Relaxed structures from a DFT study of interstitial H in amorphous In-Ga-Zn oxide (In:Ga:Zn = 4:2:3)

They can include metastable forms and reference structures, such as a clean host or a free molecule. Learned potentials proposed many of the starting structures, and made any amorphous part.

A periodic cell (Ga16HIn32O96Zn24, charge +1), relaxed in HSE06:
169
Lattice="12.9333 0 0 0 12.9333 0 0 0 12.9333" pbc="T T T"
O 10.557 9.797 0.008
Zn 3.553 1.929 0.186
Zn 2.895 4.777 0.211
O 1.976 0.746 0.539
Ga 11.354 8.21 0.516
O 5.229 0.92 0.581
Zn 9.901 1.201 0.561
O 0.21 8.683 0.688
Zn 8.824 10.601 0.682
Ga 6.946 1.525 0.795
O 1.365 5.77 0.785
In 11.649 11.464 1.027
O 7.015 3.289 1.095
O 8.839 5.654 1.285
O 9.709 12.311 1.279
Zn 5.483 4.416 1.351
Zn 1.82 7.562 1.386
O 6.527 8.267 1.428
In 3.456 10.238 1.413
O 0.122 2.551 1.529
O 3.733 3.481 1.489
O 3.664 8.147 1.607
O 11.711 4.967 1.829
O 9.804 2.557 2.029
O 10.564 7.744 2.098
Ga 11.531 3.151 2.24
Zn 5.324 12.816 2.232
Zn 1.038 0.907 2.251
Zn 7.504 6.856 2.268
O 5.228 10.89 2.274
O 7.233 0.635 2.422
Ga 10.312 5.993 2.401
O 12.572 12.613 2.449
Zn 0.537 5.428 2.538
O 8.204 10.474 2.492
In 8.186 3.911 2.683
Ga 6.588 9.537 2.737
O 6.531 5.287 2.832
O 11.343 10.23 2.793
Zn 0.217 9.127 2.864
O 1.996 10.167 2.898
Ga 8.441 12.291 2.961
O 0.937 7.254 3.184
In 3.143 3.462 3.457
O 1.973 1.731 3.74
Zn 4.048 8 3.661
O 7.945 8.098 3.712
In 9.801 9.03 3.667
O 9.612 5.241 3.93
O 3.779 6.013 3.943
O 11.645 2.735 4.016
O 1.36 4.437 3.982
O 4.83 0.251 4.11
O 9.858 12.799 4.069
O 5.02 3.237 4.219
In 12.015 11.74 4.238
O 5.591 9.235 4.328
Zn 6.221 1.667 4.452
In 9.892 1.886 4.512
O 7.992 2.768 4.479
Zn 0.475 2.769 4.673
In 5.513 5.144 4.665
O 7.433 11.967 4.679
O 12.861 9.764 4.795
In 1.934 6.374 4.937
O 10.884 7.569 4.91
In 1.945 10.209 5.027
In 5.517 11.308 5.048
In 2.922 0.445 5.115
O 1.043 12.294 5.129
O 2.95 8.322 5.295
Zn 6.928 8.056 5.399
Ga 10.303 5.93 5.549
O 9.514 9.865 5.586
O 3.527 11.402 5.691
O 6.561 6.244 5.919
Ga 12.168 8.479 5.878
In 9.17 11.847 5.923
O 3.297 2.118 6.246
O 0.552 7.28 6.24
O 11.317 12.26 6.175
O 11.581 4.88 6.338
O 6.347 1.769 6.48
O 0.139 2.039 6.498
O 9.783 2.121 6.613
Zn 7.962 2.91 6.627
O 2.071 4.935 6.675
In 0.18 12.883 6.971
Zn 1.727 3.003 7.142
O 9.39 6.576 7.099
Ga 4.791 2.506 7.24
O 7.211 8.844 7.152
Zn 2.813 8.337 7.265
In 9.411 8.725 7.341
O 1.6 9.993 7.324
O 5.601 11.434 7.287
O 4.817 4.363 7.382
In 11.495 3.094 7.507
O 11.532 9.148 7.461
In 0.216 5.798 7.6
Zn 6.551 0.167 7.687
Zn 6.51 5.501 7.674
O 8.41 12.521 7.676
O 2.091 0.087 7.758
In 3.27 11.276 7.857
Ga 5.952 9.774 8.069
O 7.652 4.01 8.16
Ga 3.292 5.073 8.155
Zn 9.558 0.954 8.305
O 4.134 9.388 8.335
H 11.542 11.52 8.321
O 2.39 6.834 8.387
O 4.94 1.214 8.65
O 0.215 3.974 8.595
Ga 10.041 5.834 8.702
O 2.695 3.109 8.849
O 11.7 6.63 8.84
In 0.155 9.572 8.787
O 12.38 11.696 8.778
O 10.25 4.031 8.925
O 11.225 1.492 9.164
O 6.051 6.457 9.244
O 9.021 9.068 9.332
In 2.76 1.116 9.415
O 8.202 1.563 9.698
Ga 7.898 3.413 9.879
O 6.273 9.588 9.873
In 7.447 7.789 9.985
O 3.079 11.614 9.982
O 3.369 5.283 10.069
O 9.073 6.436 10.145
O 1.625 8.931 10.239
In 1.416 4.155 10.309
Ga 2.404 7.078 10.264
In 5.617 1.369 10.644
Zn 12.049 7.228 10.585
O 11.942 9.222 10.569
O 9.93 12.12 10.599
In 11.917 12.927 10.597
O 0.941 0.89 10.699
In 10.826 3.041 10.683
O 6.182 3.393 10.694
In 3.641 9.732 10.696
In 9.992 10.026 10.847
O 6.647 12.451 10.758
Ga 8.399 0.154 10.927
In 5.341 5.374 10.863
O 0.871 6.217 10.878
O 3.707 1.027 11.271
O 9.002 3.853 11.345
O 3.84 7.731 11.254
Ga 6.471 10.686 11.352
O 12.506 3.867 11.553
O 6.953 6.802 11.848
In 2.101 12.391 11.838
Zn 0.589 9.701 11.913
O 8.132 10.268 11.917
O 2.221 3.319 12.042
O 11.314 1.449 12.11
In 8.878 5.789 12.119
O 12.78 11.635 12.138
O 11.125 6.734 12.324
O 5.084 9.97 12.304
O 8.218 1.056 12.505
In 0.5 2.146 12.498
Zn 12.733 5.5 12.605
O 2.43 10.482 12.559
O 4.698 5.578 12.873
In 5.169 7.742 12.926

A periodic cell (Ga16HIn32O96Zn24, charge -1), relaxed in r2SCAN:
169
Lattice="12.9333 0 0 0 12.9333 0 0 0 12.9333" pbc="T T T"
O 10.517 9.816 0.054
Zn 3.578 1.974 0.183
Zn 2.92 4.795 0.261
Zn 9.896 1.195 0.54
Ga 11.33 8.211 0.475
O 2.033 0.728 0.579
O 5.193 0.976 0.701
O 0.194 8.661 0.684
Zn 8.779 10.647 0.709
Ga 6.927 1.526 0.848
O 1.354 5.774 0.759
O 7.018 3.306 1.101
In 11.639 11.469 1.062
O 8.835 5.679 1.273
O 6.611 8.319 1.315
O 9.697 12.325 1.313
Zn 5.473 4.416 1.418
Zn 1.805 7.553 1.386
In 3.305 10.244 1.457
O 0.174 2.534 1.592
O 3.72 3.498 1.561
O 3.651 8.152 1.58
O 11.746 4.939 1.766
O 5.151 11.01 1.939
O 9.818 2.538 2.007
O 10.653 7.728 2.106
Ga 11.544 3.128 2.244
Zn 1.085 0.87 2.288
Ga 10.342 5.976 2.348
Zn 7.505 6.912 2.265
Zn 5.216 12.896 2.336
O 7.218 0.671 2.5
Zn 0.591 5.342 2.522
Ga 6.394 9.708 2.469
O 8.098 10.492 2.5
O 12.6 12.6 2.484
In 8.205 3.917 2.692
O 6.553 5.33 2.844
O 11.309 10.222 2.836
Zn 0.128 9.034 2.9
O 1.876 10.136 2.921
Ga 8.412 12.292 3.016
O 0.941 7.195 3.188
In 3.214 3.369 3.581
Zn 4.049 7.925 3.647
In 9.822 8.971 3.726
O 2.001 1.64 3.794
O 8.087 7.908 3.787
O 9.717 5.138 3.867
O 3.779 5.95 3.937
O 11.667 2.691 4.02
O 1.377 4.366 3.994
O 5.5 9.226 4.008
O 9.881 12.731 4.074
O 4.843 0.183 4.215
O 5.171 3.224 4.19
In 12.026 11.724 4.285
Zn 6.307 1.574 4.456
In 9.916 1.816 4.527
O 8.047 2.769 4.494
Zn 0.491 2.699 4.693
In 5.558 5.163 4.704
O 7.448 12.055 4.744
O 12.839 9.702 4.819
O 10.967 7.481 4.89
In 1.938 6.309 4.966
In 1.934 10.148 5.06
In 5.611 11.186 5.248
O 1.028 12.22 5.232
In 2.92 0.377 5.256
Zn 6.884 8.173 5.276
O 2.97 8.257 5.324
Ga 10.407 5.81 5.481
O 9.492 9.754 5.683
O 3.557 11.288 5.701
Ga 12.191 8.409 5.914
O 6.446 6.429 5.953
In 9.171 11.764 5.998
O 3.35 2.24 6.109
O 11.279 12.247 6.189
O 11.678 4.756 6.301
O 0.574 7.218 6.284
O 6.551 9.661 6.431
O 6.389 1.783 6.468
O 0.164 1.952 6.515
O 9.778 2.048 6.629
Zn 8.003 2.93 6.603
O 2.029 4.883 6.712
O 9.45 6.364 6.986
Zn 1.745 2.933 7.11
In 0.133 12.775 7.126
Ga 4.836 2.58 7.157
O 4.805 4.436 7.3
Zn 2.82 8.329 7.307
O 1.602 9.965 7.318
In 9.489 8.536 7.432
In 11.51 2.991 7.508
O 11.558 9.018 7.513
O 2.206 0.212 7.638
O 5.346 11.715 7.596
Zn 6.488 5.574 7.669
In 0.192 5.74 7.651
O 8.362 12.49 7.737
Zn 6.55 0.266 7.785
H 7.716 8.034 7.762
In 3.203 11.311 7.893
O 7.616 4.06 8.078
Ga 5.842 9.961 8.056
Ga 3.283 5.057 8.176
Zn 9.564 0.879 8.352
O 2.391 6.812 8.399
O 4.087 9.412 8.477
Ga 9.956 5.663 8.63
O 4.957 1.423 8.651
O 0.121 3.926 8.69
O 2.667 3.131 8.819
In 0.115 9.717 8.824
O 10.125 3.854 8.92
O 11.578 6.49 8.868
O 12.694 11.758 8.926
O 11.253 1.445 9.146
O 5.859 6.528 9.19
In 2.85 1.128 9.43
O 9.292 8.773 9.539
O 8.188 1.624 9.713
O 6.574 9.688 9.686
Ga 8.07 3.556 9.822
In 7.451 7.729 9.834
O 8.764 6.03 9.979
O 3.014 11.698 10.017
O 3.331 5.255 10.108
O 1.607 8.923 10.228
In 1.415 4.116 10.342
Ga 2.36 7.065 10.277
Zn 11.988 7.269 10.519
In 12 12.877 10.547
In 5.74 1.545 10.601
O 11.964 9.233 10.644
O 9.945 12.179 10.578
O 1.005 0.979 10.734
In 10.89 2.98 10.699
O 6.326 3.552 10.675
In 3.573 9.731 10.676
O 6.628 12.522 10.662
O 0.799 6.22 10.849
Ga 8.389 0.166 10.93
In 5.332 5.422 10.866
In 10.004 10.095 10.883
Ga 6.492 10.738 11.212
O 3.837 1.121 11.281
O 3.782 7.701 11.282
O 9.103 3.78 11.442
O 12.525 3.856 11.611
O 6.956 6.839 11.784
Zn 0.582 9.698 11.919
O 8.141 10.486 11.907
In 2.1 12.407 11.851
O 11.357 1.392 12.132
O 2.25 3.328 12.102
In 8.86 5.758 12.09
O 5.136 9.923 12.103
O 12.81 11.643 12.192
O 11.043 6.742 12.266
O 8.178 1.028 12.537
O 2.419 10.457 12.538
In 0.521 2.133 12.551
Zn 12.7 5.531 12.589
O 4.72 5.583 12.913
In 5.176 7.766 12.88

A periodic cell (Ga16HIn32O96Zn24, charge -1), relaxed in HSE06:
169
Lattice="12.9333 0 0 0 12.9333 0 0 0 12.9333" pbc="T T T"
O 10.519 9.807 0.052
Zn 3.55 1.961 0.2
Zn 2.922 4.792 0.245
Zn 9.899 1.196 0.541
Ga 11.339 8.212 0.49
O 2.005 0.73 0.575
O 5.206 0.993 0.666
O 0.196 8.679 0.697
Zn 8.793 10.673 0.7
Ga 6.937 1.531 0.849
O 1.357 5.762 0.766
O 7.027 3.302 1.125
In 11.638 11.457 1.07
O 8.844 5.689 1.256
O 6.574 8.307 1.312
O 9.726 12.329 1.309
Zn 5.484 4.42 1.399
Zn 1.801 7.544 1.376
In 3.284 10.239 1.444
O 0.127 2.5 1.567
O 3.725 3.503 1.554
O 3.641 8.162 1.553
O 11.747 4.928 1.798
O 5.114 11.011 1.915
O 9.806 2.56 1.995
O 10.663 7.717 2.114
Zn 1.062 0.87 2.285
Ga 11.528 3.123 2.253
Ga 10.34 5.969 2.342
Zn 7.51 6.922 2.256
Zn 5.232 12.89 2.316
Ga 6.369 9.719 2.438
O 7.206 0.656 2.485
Zn 0.585 5.358 2.532
O 8.054 10.52 2.46
O 12.626 12.543 2.493
In 8.209 3.916 2.705
O 6.566 5.328 2.836
Zn 0.152 9.042 2.908
O 1.903 10.128 2.938
O 11.297 10.213 2.854
Ga 8.38 12.284 3.036
O 0.959 7.196 3.19
In 3.194 3.36 3.552
Zn 4.03 7.965 3.634
In 9.846 8.946 3.746
O 1.996 1.645 3.794
O 8.095 7.928 3.773
O 9.713 5.151 3.871
O 3.786 5.992 3.932
O 11.654 2.65 4.014
O 1.391 4.368 3.992
O 5.502 9.243 3.99
O 9.845 12.743 4.079
O 4.84 0.195 4.201
O 5.124 3.249 4.204
In 12.035 11.71 4.287
Zn 6.26 1.608 4.492
O 8.039 2.764 4.497
In 9.902 1.812 4.552
Zn 0.476 2.709 4.7
In 5.546 5.18 4.667
O 12.856 9.704 4.823
O 7.433 12.012 4.751
O 10.985 7.481 4.903
In 1.96 6.317 4.959
In 1.943 10.163 5.071
In 2.926 0.38 5.244
O 1.039 12.224 5.237
Zn 6.89 8.156 5.272
O 2.966 8.277 5.326
In 5.605 11.159 5.253
Ga 10.425 5.81 5.488
O 9.493 9.749 5.687
O 3.563 11.305 5.704
O 6.465 6.39 5.933
Ga 12.218 8.407 5.916
In 9.173 11.752 5.984
O 3.349 2.198 6.155
O 11.284 12.25 6.161
O 11.703 4.75 6.28
O 0.593 7.208 6.265
O 6.506 9.625 6.434
O 6.379 1.802 6.503
O 0.167 1.955 6.522
O 9.791 2.076 6.636
Zn 8.004 2.922 6.645
O 2.064 4.89 6.702
O 9.494 6.368 7.004
Zn 1.748 2.942 7.134
In 0.13 12.776 7.114
Ga 4.815 2.562 7.212
Zn 2.808 8.34 7.311
O 1.599 9.978 7.324
O 4.817 4.412 7.352
In 9.51 8.542 7.429
In 11.53 3.006 7.515
O 11.579 9.017 7.505
In 0.214 5.737 7.624
O 5.348 11.699 7.6
O 2.182 0.191 7.664
Zn 6.499 5.556 7.66
H 7.735 7.993 7.749
O 8.376 12.506 7.698
Zn 6.551 0.25 7.785
In 3.203 11.315 7.897
O 7.651 4.063 8.139
Ga 5.826 9.945 8.061
Ga 3.291 5.059 8.18
Zn 9.587 0.873 8.342
O 2.404 6.809 8.399
O 4.07 9.421 8.485
O 0.185 3.931 8.65
O 4.944 1.388 8.688
Ga 10.006 5.683 8.655
O 2.684 3.116 8.844
In 0.108 9.738 8.824
O 10.202 3.889 8.917
O 11.643 6.503 8.852
O 12.662 11.768 8.909
O 11.263 1.458 9.146
O 5.927 6.488 9.215
In 2.809 1.116 9.431
O 9.238 8.93 9.471
O 8.222 1.589 9.71
O 6.54 9.661 9.692
In 7.482 7.743 9.823
Ga 7.991 3.463 9.856
O 8.939 6.216 10.04
O 2.988 11.682 10.018
O 3.347 5.257 10.104
O 1.591 8.923 10.224
In 1.42 4.124 10.335
Ga 2.363 7.069 10.268
Zn 12.008 7.263 10.524
In 11.99 12.887 10.54
O 11.954 9.235 10.633
O 9.948 12.186 10.585
O 0.982 0.967 10.741
In 5.659 1.473 10.654
In 10.863 2.984 10.692
O 6.268 3.471 10.705
In 3.552 9.737 10.679
O 6.621 12.516 10.686
Ga 8.386 0.152 10.943
In 5.344 5.394 10.859
O 0.825 6.209 10.856
In 10.016 10.112 10.884
Ga 6.493 10.718 11.208
O 3.762 1.076 11.291
O 3.766 7.716 11.281
O 9.063 3.817 11.385
O 12.514 3.851 11.58
O 6.962 6.829 11.769
Zn 0.567 9.71 11.916
O 8.146 10.511 11.898
In 2.085 12.414 11.85
O 11.338 1.414 12.109
O 2.228 3.328 12.093
In 8.862 5.78 12.085
O 5.128 9.916 12.087
O 12.784 11.648 12.194
O 11.087 6.745 12.287
O 8.181 1.036 12.535
In 0.501 2.139 12.532
O 2.408 10.478 12.537
Zn 12.717 5.517 12.578
O 4.726 5.579 12.888
In 5.171 7.765 12.853

A periodic cell (Ga16HIn32O96Zn24, charge -1), relaxed in r2SCAN:
169
Lattice="12.9333 0 0 0 12.9333 0 0 0 12.9333" pbc="T T T"
In 5.184 7.725 0.009
Zn 3.626 1.928 0.168
Zn 2.938 4.749 0.264
Zn 9.877 1.225 0.503
Ga 11.337 8.241 0.488
O 2.024 0.737 0.566
O 0.239 8.554 0.578
Zn 8.852 10.717 0.641
O 5.156 0.843 0.773
O 1.376 5.728 0.761
Ga 6.881 1.437 0.875
In 11.697 11.535 1.022
O 6.989 3.21 1.163
O 8.839 5.601 1.318
Zn 1.855 7.516 1.318
O 9.755 12.351 1.258
Zn 5.498 4.388 1.433
O 6.596 8.252 1.391
In 3.503 10.246 1.41
O 3.742 3.451 1.548
O 0.185 2.544 1.611
O 3.68 8.131 1.58
O 11.756 4.963 1.844
O 9.841 2.622 1.859
O 10.508 7.697 2.018
O 5.316 10.904 2.13
Ga 11.539 3.123 2.25
Zn 1.065 0.849 2.293
Zn 7.55 6.841 2.27
Ga 10.33 5.953 2.418
O 8.237 10.477 2.439
Zn 5.226 12.807 2.409
Zn 0.611 5.358 2.534
O 7.197 0.619 2.562
O 11.541 10.107 2.561
O 12.559 12.626 2.555
In 8.246 3.824 2.72
Ga 6.6 9.565 2.658
Zn 0.323 9.1 2.791
O 6.59 5.281 2.875
O 2.07 10.164 2.898
Ga 8.4 12.251 3.042
O 1.02 7.217 3.147
In 9.883 9.049 3.53
In 3.209 3.339 3.56
Zn 4.019 7.959 3.635
O 8.002 8.14 3.689
O 1.992 1.628 3.792
O 9.6 5.229 3.945
O 3.804 5.977 3.945
O 11.635 2.762 4.043
O 1.405 4.372 3.997
O 9.827 12.745 4.036
O 5.173 3.202 4.158
O 5.526 9.19 4.169
O 4.867 0.185 4.28
In 11.926 11.621 4.301
Zn 6.345 1.61 4.409
O 8.16 2.666 4.505
Zn 0.484 2.712 4.664
In 5.541 5.129 4.703
O 0.021 9.69 4.714
In 10.092 1.679 4.788
O 7.488 11.73 4.768
O 10.88 7.536 4.851
In 1.951 6.333 4.955
In 1.978 10.182 5.043
O 10.358 10.25 5.119
Zn 6.835 8.002 5.21
In 5.559 11.2 5.212
In 2.897 0.402 5.279
O 2.996 8.277 5.347
O 1.007 12.224 5.263
Ga 10.271 5.936 5.56
O 3.556 11.319 5.744
Ga 12.162 8.473 5.794
O 6.548 6.313 5.951
In 9.25 11.698 6.041
O 3.34 2.292 6.075
O 11.229 12.741 6.104
O 0.531 7.247 6.199
O 6.384 1.814 6.418
O 11.533 4.897 6.412
O 0.164 2.077 6.526
Zn 7.983 3.01 6.527
O 2.021 4.947 6.708
O 6.634 9.356 6.672
O 9.766 2.209 6.765
H 7.593 9.593 6.834
Ga 4.835 2.603 7.117
Zn 1.759 3 7.097
O 9.345 6.593 7.086
In 0.124 12.897 7.097
O 4.795 4.465 7.3
Zn 2.78 8.351 7.307
O 1.638 10.001 7.32
In 9.601 8.813 7.478
O 11.678 9.084 7.452
O 5.423 11.642 7.506
In 11.514 3.106 7.578
In 0.171 5.851 7.646
O 2.226 0.274 7.662
Zn 6.549 0.287 7.708
Zn 6.48 5.568 7.722
O 8.371 12.574 7.679
In 3.18 11.36 7.922
O 7.628 4.079 8.041
Ga 3.26 5.08 8.171
Ga 5.77 9.963 8.202
Zn 9.54 0.972 8.352
O 2.343 6.855 8.412
O 4.042 9.447 8.536
O 4.972 1.412 8.584
O 0.13 4.043 8.704
Ga 9.94 5.785 8.658
O 2.669 3.181 8.814
In 0.16 9.776 8.809
O 11.567 6.583 8.89
O 12.679 11.819 8.863
O 10.122 3.963 9.001
O 11.239 1.519 9.181
O 5.898 6.63 9.192
In 2.891 1.19 9.478
O 9.276 8.61 9.598
O 8.149 1.679 9.746
Ga 8.15 3.701 9.81
O 6.576 9.659 9.77
O 8.674 5.922 10.018
In 7.453 7.717 10.032
O 3.351 5.312 10.093
O 3.055 11.748 10.057
Ga 2.376 7.107 10.291
O 1.627 8.968 10.254
In 1.414 4.17 10.353
In 5.871 1.633 10.485
In 11.996 12.91 10.512
O 6.382 3.66 10.617
Zn 12.013 7.306 10.554
O 11.961 9.277 10.565
O 9.939 12.169 10.552
O 6.642 12.505 10.611
O 1.035 0.997 10.728
In 10.901 3.009 10.751
In 3.57 9.771 10.755
In 9.99 10.074 10.844
Ga 8.391 0.173 10.907
In 5.332 5.454 10.866
O 0.82 6.267 10.878
O 3.994 1.266 11.252
O 3.817 7.726 11.303
Ga 6.483 10.775 11.277
O 9.119 3.744 11.52
O 12.539 3.888 11.638
O 6.958 6.8 11.881
Zn 0.574 9.676 11.904
O 8.135 10.409 11.895
In 2.028 12.386 11.867
O 11.393 1.38 12.125
O 2.262 3.326 12.069
O 12.842 11.643 12.14
In 8.915 5.715 12.158
O 5.13 9.973 12.198
O 11.042 6.747 12.268
O 8.13 0.965 12.547
In 0.54 2.161 12.562
Zn 12.704 5.569 12.612
O 2.432 10.463 12.58
O 4.725 5.555 12.926
O 10.557 9.826 12.904

A periodic cell (Ga16HIn32O96Zn24, charge -1), relaxed in HSE06:
169
Lattice="12.9333 0 0 0 12.9333 0 0 0 12.9333" pbc="T T T"
In 5.204 7.664 0.014
Zn 3.647 1.847 0.185
Zn 2.955 4.689 0.239
O 0.299 8.36 0.348
O 2.003 0.725 0.536
Zn 9.928 1.237 0.483
Ga 11.371 8.328 0.63
Zn 8.928 10.824 0.645
O 5.174 0.749 0.79
O 1.4 5.648 0.779
Ga 6.907 1.326 0.946
In 11.875 11.425 0.936
O 10.089 12.325 0.915
Zn 1.876 7.471 1.234
O 6.947 3.091 1.26
O 8.807 5.524 1.29
In 3.609 10.209 1.317
Zn 5.514 4.337 1.385
O 6.585 8.261 1.41
O 3.746 3.39 1.536
O 3.691 8.11 1.476
O 0.073 2.371 1.604
O 9.823 2.692 1.776
O 11.775 4.902 1.956
O 10.33 7.597 1.983
O 11.703 9.698 2.119
Zn 7.568 6.838 2.248
O 5.316 10.864 2.24
Zn 1.06 0.778 2.275
Ga 11.504 3.066 2.306
Ga 10.296 5.856 2.384
O 8.238 10.558 2.418
O 12.86 12.238 2.549
Zn 5.242 12.766 2.455
Zn 0.63 5.361 2.554
O 7.19 0.522 2.651
In 8.232 3.781 2.73
Ga 6.649 9.541 2.72
O 6.595 5.265 2.819
Zn 0.493 9.095 2.813
O 2.354 9.927 3.015
O 1.069 7.204 3.125
Ga 8.371 12.192 3.338
In 9.886 8.993 3.442
In 3.19 3.246 3.529
O 9.97 0.036 3.649
Zn 3.858 8.215 3.633
O 7.943 8.197 3.692
O 1.958 1.583 3.798
O 3.828 6.183 3.934
O 1.457 4.347 3.993
O 9.566 5.265 3.968
O 11.593 2.661 4.084
O 5.109 3.257 4.197
O 4.853 0.221 4.32
O 5.562 9.272 4.301
In 11.875 11.782 4.303
Zn 6.315 1.678 4.44
O 8.14 2.67 4.535
In 5.501 5.212 4.589
O 12.902 9.77 4.632
Zn 0.454 2.726 4.661
O 10.264 10.515 4.669
In 10.032 1.599 4.9
In 2.006 6.347 4.95
O 10.792 7.642 4.915
O 7.544 11.698 4.958
In 1.919 10.239 5.117
In 5.513 11.271 5.188
In 2.84 0.43 5.345
Zn 6.806 8.002 5.269
O 0.934 12.269 5.32
O 2.932 8.344 5.42
Ga 10.245 5.982 5.563
Ga 12.215 8.489 5.72
O 3.507 11.391 5.776
O 6.58 6.244 5.9
O 3.296 2.299 6.108
O 0.493 7.203 6.101
O 11.107 12.704 6.117
In 9.277 11.355 6.327
O 11.494 4.951 6.424
O 6.357 1.847 6.454
O 0.129 2.097 6.54
Zn 7.966 3.012 6.587
O 2.033 4.981 6.699
O 9.75 2.239 6.82
H 7.598 9.543 6.946
O 6.79 8.999 7.025
In 0.049 0.014 7.121
Ga 4.796 2.607 7.141
Zn 1.715 3.049 7.122
O 9.351 6.657 7.123
O 11.732 9.163 7.348
O 1.627 10.035 7.338
O 4.787 4.451 7.374
Zn 2.79 8.38 7.352
O 5.506 11.541 7.421
In 9.691 8.775 7.484
In 11.491 3.159 7.586
In 0.17 5.903 7.633
O 2.192 0.272 7.702
Zn 6.551 0.266 7.693
Zn 6.475 5.553 7.691
O 8.37 12.613 7.686
In 3.175 11.376 7.947
O 7.674 4.112 8.119
Ga 3.245 5.088 8.182
Ga 5.774 9.924 8.262
Zn 9.541 0.95 8.438
O 2.308 6.863 8.409
O 4.026 9.473 8.536
O 4.927 1.375 8.576
O 0.148 4.1 8.662
Ga 9.973 5.825 8.689
O 2.64 3.203 8.834
In 0.144 9.814 8.791
O 12.638 11.847 8.837
O 11.588 6.691 8.86
O 10.162 4.029 9.021
O 11.269 1.577 9.158
O 5.954 6.596 9.2
In 2.86 1.226 9.487
O 9.077 8.911 9.481
O 8.137 1.621 9.82
Ga 8.1 3.554 9.846
O 6.387 9.641 9.935
In 7.434 7.758 10.032
O 3.359 5.342 10.087
O 8.879 6.227 10.106
O 3.087 11.723 10.067
O 1.644 8.987 10.212
Ga 2.382 7.125 10.285
In 1.389 4.212 10.35
O 9.966 12.219 10.408
In 11.994 0.022 10.49
In 5.837 1.591 10.476
O 11.925 9.284 10.47
O 6.336 3.608 10.622
Zn 11.975 7.308 10.606
O 6.538 12.532 10.571
O 1.039 0.986 10.718
In 10.898 3.054 10.75
In 5.349 5.429 10.839
In 3.583 9.772 10.779
In 10 10.153 10.802
O 0.833 6.282 10.866
Ga 8.344 12.921 11.022
O 3.966 1.252 11.252
O 3.825 7.751 11.299
Ga 6.395 10.851 11.355
O 9.095 3.819 11.456
O 12.538 3.925 11.633
Zn 0.59 9.617 11.824
O 8.138 10.934 11.848
In 2.026 12.382 11.838
O 6.948 6.819 11.871
O 2.237 3.315 12.026
O 12.882 11.589 12.027
O 11.424 1.438 12.051
In 8.996 5.783 12.154
O 11.067 6.742 12.331
O 5.088 10.028 12.313
In 0.533 2.183 12.547
O 8.135 0.931 12.591
Zn 12.739 5.631 12.604
O 2.425 10.488 12.597
O 10.378 9.674 12.779
O 4.74 5.502 12.888
